Relaxed structures: C2/m Ni3Sn4(100) on Pmc21 AlInN2(100) [wurtzite (11-20)]

3 cells of Ni3Sn4(100) on 2 of AlInN2(100), with [001] along [001]; the film is strained by +3.2% and −4.9% in the plane and +1.1% along its normal. The learned potential PET-MAD placed the film on the substrate, for up to three pairs of terminations. DFT then relaxed up to 6 Å on each side of the interface, with the rest of the substrate held and the rest of the film rigid, and the same atoms of each slab alone.

The interface (24 Al, 24 In, 48 N, 18 Ni and 24 Sn atoms), relaxed in r2SCAN+rVV10:
138
Lattice="5.3682 0 0 0 11.5243 0 0 0 44.8" pbc="T T F"
N 1.823 2.096 7.152
N 4.508 3.668 7.151
N 1.823 7.858 7.152
N 4.508 9.431 7.151
Al 0.074 2.176 7.466
Al 2.759 3.588 7.466
Al 0.074 7.938 7.466
Al 2.759 9.351 7.466
In 2.658 0.975 8.736
In 5.342 4.79 8.737
In 2.658 6.738 8.736
In 5.342 10.552 8.737
N 4.833 1.093 8.858
N 2.15 4.671 8.859
N 4.833 6.856 8.858
N 2.15 10.434 8.859
N 1.902 2.084 10.447
N 4.587 3.679 10.446
N 1.902 7.846 10.447
N 4.587 9.441 10.446
Al 0.015 1.969 10.495
Al 2.7 3.794 10.495
Al 0.015 7.731 10.495
Al 2.7 9.556 10.495
In 2.688 1.014 12.107
N 4.87 1.093 12.107
In 0.004 4.748 12.107
N 2.185 4.669 12.107
In 2.688 6.776 12.107
N 4.87 6.855 12.107
N 2.185 10.431 12.107
In 0.004 10.511 12.107
Al 0.011 1.957 13.752
N 1.888 2.109 13.752
N 4.572 3.653 13.752
Al 2.695 3.805 13.752
Al 0.011 7.719 13.752
N 1.888 7.871 13.752
N 4.572 9.415 13.752
Al 2.695 9.568 13.752
In 2.688 1.014 15.396
N 4.87 1.093 15.396
In 0.004 4.748 15.396
N 2.185 4.669 15.396
In 2.688 6.776 15.396
N 4.87 6.855 15.396
N 2.185 10.431 15.396
In 0.004 10.511 15.396
Al 0.011 1.957 17.04
N 1.888 2.109 17.04
N 4.572 3.653 17.04
Al 2.695 3.805 17.04
Al 0.011 7.719 17.04
N 1.888 7.871 17.04
N 4.572 9.415 17.04
Al 2.695 9.568 17.04
In 2.688 1.014 18.684
N 4.87 1.093 18.684
In 0.004 4.748 18.684
N 2.185 4.669 18.684
In 2.688 6.776 18.684
N 4.87 6.855 18.684
N 2.185 10.431 18.684
In 0.004 10.511 18.684
Al 0.011 1.957 20.328
N 1.888 2.109 20.328
N 4.572 3.653 20.328
Al 2.695 3.805 20.328
Al 0.011 7.719 20.328
N 1.888 7.871 20.328
N 4.572 9.415 20.328
Al 2.695 9.568 20.328
N 4.851 1.094 21.932
N 2.174 10.458 21.947
In 2.675 1.036 22
In 0.002 4.745 21.977
N 2.173 4.659 21.952
In 2.674 6.751 21.989
N 4.848 6.84 21.972
In 5.364 10.523 21.973
Al 5.336 1.964 23.56
N 4.557 3.671 23.63
Al 2.683 3.83 23.609
Al 5.343 7.717 23.587
N 1.854 7.896 23.559
N 4.544 9.393 23.601
Al 2.675 9.565 23.56
N 1.851 2.129 23.66
N 4.675 0.981 25.012
N 2.136 4.817 25.119
N 2.123 10.364 25.186
In 5.342 4.676 25.341
In 5.327 10.39 25.295
In 2.546 0.989 25.362
N 5.207 6.894 25.376
In 2.052 7.077 25.502
Ni 0.263 1.371 26.567
Ni 2.961 9.428 26.663
Ni 2.977 4.988 26.76
Sn 4.281 7.265 27.304
Sn 4.496 3.279 27.758
Sn 4.42 11.08 27.911
Sn 1.599 1.462 28.671
Sn 1.449 5.271 28.714
Sn 1.456 9.126 28.672
Ni 4.097 5.399 29.181
Ni 4.087 9.015 29.312
Ni 4.077 1.465 29.495
Ni 0.34 7.202 30.006
Ni 0.335 3.375 30.111
Ni 0.354 11.049 30.134
Sn 2.91 7.186 30.645
Sn 2.95 3.454 30.669
Sn 2.946 10.979 30.696
Sn 5.316 1.452 31.838
Sn 5.296 5.312 31.787
Sn 5.307 9.096 31.788
Ni 1.42 3.364 32.668
Ni 1.42 7.205 32.668
Ni 1.42 11.047 32.668
Sn 2.865 1.445 33.549
Sn 2.865 5.286 33.549
Sn 2.865 9.128 33.549
Sn 5.322 3.365 34.726
Sn 5.322 7.206 34.726
Sn 5.322 11.048 34.726
Ni 2.531 3.366 35.24
Ni 2.531 7.208 35.24
Ni 2.531 11.049 35.24
Ni 4.129 1.444 35.895
Ni 4.129 5.286 35.895
Ni 4.129 9.127 35.895
Sn 1.353 1.445 36.767
Sn 1.353 5.286 36.767
Sn 1.353 9.128 36.767
Sn 3.669 3.368 37.675
Sn 3.669 7.209 37.675
Sn 3.669 11.05 37.675

The strained slab of C2/m Ni3Sn4(100) alone (18 Ni and 24 Sn atoms), relaxed in r2SCAN+rVV10:
42
Lattice="5.3682 0 0 0 11.5243 0 0 0 25.6" pbc="T T F"
Sn 3.591 4.693 7.257
Sn 4.131 0.589 7.879
Ni 3.601 9.646 8.003
Sn 4.785 7.299 8.104
Ni 4.96 3.033 8.62
Sn 1.101 9.723 8.665
Ni 2.264 7.424 8.83
Sn 1.267 5.022 9.07
Sn 1.446 1.458 9.373
Ni 4.073 5.236 9.897
Ni 4.205 9.021 10.133
Ni 4.035 1.445 10.255
Ni 0.335 7.077 10.673
Ni 0.259 11.028 10.732
Ni 0.28 3.384 10.899
Sn 2.903 7.134 11.226
Sn 2.869 10.907 11.195
Sn 2.899 3.452 11.253
Sn 0.004 9.066 12.423
Sn 5.329 1.402 12.51
Sn 5.324 5.306 12.49
Ni 1.459 3.342 13.307
Ni 1.459 7.183 13.307
Ni 1.459 11.024 13.307
Sn 2.904 1.423 14.189
Sn 2.904 5.264 14.189
Sn 2.904 9.105 14.189
Sn 5.36 3.343 15.365
Sn 5.36 7.184 15.365
Sn 5.36 11.026 15.365
Ni 2.57 3.344 15.879
Ni 2.57 7.185 15.879
Ni 2.57 11.027 15.879
Ni 4.168 1.422 16.535
Ni 4.168 5.263 16.535
Ni 4.168 9.105 16.535
Sn 1.392 1.423 17.407
Sn 1.392 5.264 17.407
Sn 1.392 9.105 17.407
Sn 3.707 3.345 18.314
Sn 3.707 7.187 18.314
Sn 3.707 11.028 18.314

The interface (24 Al, 24 In, 48 N, 18 Ni and 24 Sn atoms), relaxed in r2SCAN+rVV10:
138
Lattice="5.3682 0 0 0 11.5243 0 0 0 44.8" pbc="T T F"
N 1.823 2.096 7.107
N 4.508 3.668 7.105
N 1.823 7.858 7.107
N 4.508 9.431 7.105
Al 0.074 2.176 7.42
Al 2.759 3.588 7.421
Al 0.074 7.938 7.42
Al 2.759 9.351 7.421
In 2.658 0.975 8.691
In 5.342 4.79 8.692
In 2.658 6.738 8.691
In 5.342 10.552 8.692
N 4.833 1.093 8.813
N 2.15 4.671 8.814
N 4.833 6.856 8.813
N 2.15 10.434 8.814
Al 0.015 1.969 10.45
N 1.902 2.084 10.402
N 4.587 3.679 10.401
Al 2.7 3.794 10.449
Al 0.015 7.731 10.45
N 1.902 7.846 10.402
N 4.587 9.441 10.401
Al 2.7 9.556 10.449
In 2.688 1.014 12.062
N 4.87 1.093 12.062
In 0.004 4.748 12.062
N 2.185 4.669 12.062
In 2.688 6.776 12.062
N 4.87 6.855 12.062
N 2.185 10.431 12.062
In 0.004 10.511 12.062
Al 0.011 1.957 13.706
N 1.888 2.109 13.706
N 4.572 3.653 13.706
Al 2.695 3.805 13.706
Al 0.011 7.719 13.706
N 1.888 7.871 13.706
N 4.572 9.415 13.706
Al 2.695 9.568 13.706
In 2.688 1.014 15.35
N 4.87 1.093 15.35
In 0.004 4.748 15.35
N 2.185 4.669 15.35
In 2.688 6.776 15.35
N 4.87 6.855 15.35
N 2.185 10.431 15.35
In 0.004 10.511 15.35
Al 0.011 1.957 16.994
N 1.888 2.109 16.994
N 4.572 3.653 16.994
Al 2.695 3.805 16.994
Al 0.011 7.719 16.994
N 1.888 7.871 16.994
N 4.572 9.415 16.994
Al 2.695 9.568 16.994
In 2.688 1.014 18.638
N 4.87 1.093 18.638
In 0.004 4.748 18.638
N 2.185 4.669 18.638
In 2.688 6.776 18.638
N 4.87 6.855 18.638
N 2.185 10.431 18.638
In 0.004 10.511 18.638
Al 0.011 1.957 20.282
N 1.888 2.109 20.282
N 4.572 3.653 20.282
Al 2.695 3.805 20.282
Al 0.011 7.719 20.282
N 1.888 7.871 20.282
N 4.572 9.415 20.282
Al 2.695 9.568 20.282
N 4.843 1.114 21.916
N 2.171 4.657 21.946
In 2.678 6.75 21.935
N 4.855 6.841 21.89
N 2.161 10.456 21.856
In 5.357 10.536 21.913
In 2.663 1.037 21.965
In 5.354 4.744 21.962
Al 2.673 9.534 23.428
Al 5.318 2.009 23.54
Al 0 7.703 23.506
N 4.55 9.399 23.534
N 1.833 2.155 23.606
N 4.544 3.71 23.645
Al 2.663 3.844 23.633
N 1.88 7.836 23.597
N 2.063 10.511 24.887
N 4.744 1.093 25.078
N 4.805 6.777 25.067
In 5.345 10.535 25.195
In 2.424 1.083 25.315
N 2.125 4.665 25.3
In 5.288 4.668 25.45
In 2.6 6.803 25.364
Sn 3.082 9.943 26.67
Sn 5.206 7.743 26.93
Sn 4.481 2.091 26.997
Ni 3.038 4.282 27.011
Ni 2.434 7.864 27.769
Ni 2.645 0.531 27.905
Sn 1.369 2.448 28.709
Sn 1.37 5.833 28.683
Sn 1.106 10.06 28.791
Sn 4.091 4.289 29.591
Sn 4.192 0.399 29.823
Sn 4.082 7.987 29.798
Ni 1.523 0.433 30.436
Ni 1.497 8.028 30.355
Ni 1.423 4.188 30.537
Ni 5.271 2.327 31.119
Ni 5.288 6.139 31.104
Ni 5.283 9.951 31.163
Sn 2.692 2.324 31.708
Sn 2.65 6.114 31.708
Sn 2.64 9.979 31.694
Sn 0.26 0.377 32.904
Sn 0.26 4.219 32.904
Sn 0.26 8.06 32.904
Ni 4.161 2.298 33.715
Ni 4.161 6.139 33.715
Ni 4.161 9.98 33.715
Sn 2.691 0.377 34.555
Sn 2.691 4.218 34.555
Sn 2.691 8.06 34.555
Sn 0.167 2.296 35.881
Sn 0.167 6.137 35.881
Sn 0.167 9.979 35.881
Ni 2.93 2.298 36.237
Ni 2.93 6.139 36.237
Ni 2.93 9.98 36.237
Ni 1.423 0.376 36.879
Ni 1.423 4.217 36.879
Ni 1.423 8.059 36.879
Sn 3.982 0.378 37.743
Sn 3.982 4.22 37.743
Sn 3.982 8.061 37.743

The strained slab of C2/m Ni3Sn4(100) alone (18 Ni and 24 Sn atoms), relaxed in r2SCAN+rVV10:
42
Lattice="5.3682 0 0 0 11.5243 0 0 0 24" pbc="T T F"
Sn 3.974 2.316 6.581
Sn 3.974 6.158 6.581
Sn 3.974 9.999 6.58
Ni 2.65 0.395 7.561
Ni 2.65 4.237 7.561
Ni 2.65 8.079 7.561
Sn 1.062 2.316 8.202
Sn 1.062 6.158 8.202
Sn 1.061 9.999 8.203
Sn 4.163 0.395 9.465
Sn 4.163 4.237 9.465
Sn 4.163 8.078 9.465
Ni 1.45 0.395 9.956
Ni 1.45 4.237 9.955
Ni 1.45 8.078 9.956
Ni 5.317 2.316 10.816
Ni 5.317 6.157 10.816
Ni 5.317 9.999 10.816
Sn 2.623 2.316 11.301
Sn 2.623 6.157 11.301
Sn 2.623 9.999 11.301
Sn 0.251 0.395 12.524
Sn 0.251 4.237 12.524
Sn 0.251 8.078 12.524
Ni 4.151 2.316 13.336
Ni 4.151 6.157 13.336
Ni 4.151 9.999 13.336
Sn 2.681 0.395 14.176
Sn 2.681 4.237 14.176
Sn 2.681 8.078 14.176
Sn 0.157 2.314 15.501
Sn 0.157 6.155 15.501
Sn 0.157 9.997 15.501
Ni 2.921 2.316 15.858
Ni 2.921 6.157 15.858
Ni 2.921 9.998 15.858
Ni 1.414 0.394 16.5
Ni 1.414 4.235 16.5
Ni 1.414 8.077 16.5
Sn 3.972 0.396 17.363
Sn 3.972 4.238 17.363
Sn 3.972 8.079 17.363

The interface (24 Al, 24 In, 48 N, 18 Ni and 24 Sn atoms), relaxed in r2SCAN+rVV10:
138
Lattice="5.3682 0 0 0 11.5243 0 0 0 44.8" pbc="T T F"
N 4.811 1.071 7.248
N 4.811 6.833 7.248
In 2.756 0.914 7.29
N 2.125 4.695 7.251
In 0.07 4.851 7.288
In 2.756 6.677 7.29
N 2.125 10.457 7.251
In 0.07 10.613 7.288
Al 5.357 1.952 8.81
N 1.869 2.113 8.794
N 4.555 3.653 8.793
Al 2.674 3.813 8.81
Al 5.357 7.714 8.81
N 1.869 7.875 8.794
N 4.555 9.415 8.793
Al 2.674 9.576 8.81
In 2.675 1.01 10.473
N 4.859 1.095 10.476
N 2.175 4.669 10.478
In 5.359 4.753 10.474
In 2.675 6.772 10.473
N 4.859 6.857 10.476
N 2.175 10.431 10.478
In 5.359 10.515 10.474
Al 0.011 1.957 12.109
N 1.888 2.109 12.109
N 4.572 3.653 12.109
Al 2.695 3.805 12.109
Al 0.011 7.719 12.109
N 1.888 7.871 12.109
N 4.572 9.415 12.109
Al 2.695 9.568 12.109
In 2.688 1.014 13.753
N 4.87 1.093 13.753
In 0.004 4.748 13.753
N 2.185 4.669 13.753
In 2.688 6.776 13.753
N 4.87 6.855 13.753
N 2.185 10.431 13.753
In 0.004 10.511 13.753
Al 0.011 1.957 15.397
N 1.888 2.109 15.397
N 4.572 3.653 15.397
Al 2.695 3.805 15.397
Al 0.011 7.719 15.397
N 1.888 7.871 15.397
N 4.572 9.415 15.397
Al 2.695 9.568 15.397
In 2.688 1.014 17.041
N 4.87 1.093 17.041
In 0.004 4.748 17.041
N 2.185 4.669 17.041
In 2.688 6.776 17.041
N 4.87 6.855 17.041
N 2.185 10.431 17.041
In 0.004 10.511 17.041
Al 0.011 1.957 18.685
N 1.888 2.109 18.685
N 4.572 3.653 18.685
Al 2.695 3.805 18.685
Al 0.011 7.719 18.685
N 1.888 7.871 18.685
N 4.572 9.415 18.685
Al 2.695 9.568 18.685
In 2.688 1.014 20.329
N 4.87 1.093 20.329
In 0.004 4.748 20.329
N 2.185 4.669 20.329
In 2.688 6.776 20.329
N 4.87 6.855 20.329
N 2.185 10.431 20.329
In 0.004 10.511 20.329
Al 0.003 1.968 21.944
Al 0.023 7.733 21.927
N 1.885 2.078 21.989
N 4.581 3.673 22.017
Al 2.69 3.784 21.957
N 1.901 7.873 21.983
N 4.596 9.435 21.997
Al 2.713 9.567 21.969
N 4.786 1.072 23.539
N 2.148 4.693 23.537
N 4.842 6.828 23.512
In 2.689 6.752 23.631
N 2.206 10.389 23.643
In 2.622 0.987 23.697
In 5.345 4.751 23.727
In 0.016 10.529 23.681
Al 0.052 7.729 25.02
Al 5.242 2.033 25.052
N 1.711 2.26 25.124
Al 2.571 3.9 25.201
Al 2.76 9.446 25.235
N 1.885 7.773 25.335
N 4.632 9.383 25.305
N 4.408 3.674 25.403
Ni 1.454 6.232 26.515
Ni 0.718 9.749 26.679
Ni 1.379 1.893 26.93
Sn 0.187 4.141 27.286
Sn 4.912 0.29 27.505
Sn 5.028 7.707 27.768
Sn 2.618 9.857 28.433
Sn 2.78 5.891 28.622
Sn 2.913 2.21 28.749
Ni 0.216 2.215 29.196
Ni 0.068 9.811 29.274
Ni 0.17 5.878 29.383
Ni 3.909 0.167 29.971
Ni 3.979 4.078 30.038
Ni 3.834 7.916 30.001
Sn 1.307 0.206 30.517
Sn 1.339 4.024 30.633
Sn 1.296 7.903 30.554
Sn 4.341 2.106 31.712
Sn 4.308 5.993 31.747
Sn 4.32 9.814 31.736
Ni 2.84 0.211 32.58
Ni 2.84 4.053 32.58
Ni 2.84 7.894 32.58
Sn 1.395 2.134 33.461
Sn 1.395 5.975 33.461
Sn 1.395 9.816 33.461
Sn 4.307 0.212 34.638
Sn 4.307 4.054 34.638
Sn 4.307 7.895 34.638
Ni 1.729 0.213 35.152
Ni 1.729 4.055 35.152
Ni 1.729 7.896 35.152
Ni 0.131 2.133 35.807
Ni 0.131 5.974 35.807
Ni 0.131 9.816 35.807
Sn 2.907 2.134 36.679
Sn 2.907 5.975 36.679
Sn 2.907 9.816 36.679
Sn 0.592 0.215 37.587
Sn 0.592 4.056 37.587
Sn 0.592 7.898 37.587
